Relaxed crystal structures

Bi3GaTe6 (R3m), relaxed in HSE06+D3:
{"group": "R3m", "cell": {"a": 4.218, "c": 59.362}, "sites": [["Bi", "3a", 0, 0, 0], ["Bi", "3a", 0, 0, 0.1035], ["Bi", "3a", 0, 0, 0.506], ["Ga", "3a", 0, 0, 0.6023], ["Te", "3a", 0, 0, 0.2023], ["Te", "3a", 0, 0, 0.2987], ["Te", "3a", 0, 0, 0.4071], ["Te", "3a", 0, 0, 0.6963], ["Te", "3a", 0, 0, 0.8046], ["Te", "3a", 0, 0, 0.9137]]}

InSb3Te6 (R3m), relaxed in HSE06+D3:
{"group": "R3m", "cell": {"a": 4.209, "c": 58.388}, "sites": [["Sb", "3a", 0, 0, 0], ["Sb", "3a", 0, 0, 0.1014], ["Sb", "3a", 0, 0, 0.5014], ["In", "3a", 0, 0, 0.6011], ["Te", "3a", 0, 0, 0.1966], ["Te", "3a", 0, 0, 0.2998], ["Te", "3a", 0, 0, 0.4056], ["Te", "3a", 0, 0, 0.6956], ["Te", "3a", 0, 0, 0.8007], ["Te", "3a", 0, 0, 0.9086]]}

GaSb3Te6 (R3m), relaxed in HSE06+D3:
{"group": "R3m", "cell": {"a": 4.142, "c": 58.578}, "sites": [["Sb", "3a", 0, 0, 0], ["Sb", "3a", 0, 0, 0.1036], ["Sb", "3a", 0, 0, 0.5044], ["Ga", "3a", 0, 0, 0.603], ["Te", "3a", 0, 0, 0.2002], ["Te", "3a", 0, 0, 0.2999], ["Te", "3a", 0, 0, 0.4074], ["Te", "3a", 0, 0, 0.696], ["Te", "3a", 0, 0, 0.8037], ["Te", "3a", 0, 0, 0.9135]]}
